Relaxed surfaces of YSb (Fm-3m)

Miller indices refer to the conventional cell with roughly a = 6.2 Å. A slab's termination, or an adsorbate's site, needn't be the most stable one. Unless it was free, the lattice is the bulk crystal's, which may come from another functional.

A (100) slab (5 Sb and 5 Y atoms), relaxed in r2SCAN+rVV10:
10
Lattice="4.3724 0 0 0 4.3724 0 0 0 27.6669" pbc="T T F"
Sb 0 0 7.542
Y 2.186 2.186 7.762
Y 0 0 10.716
Sb 2.186 2.186 10.763
Sb 0 0 13.833
Y 2.186 2.186 13.833
Sb 2.186 2.186 16.904
Y 0 0 16.951
Y 2.186 2.186 19.905
Sb 0 0 20.125
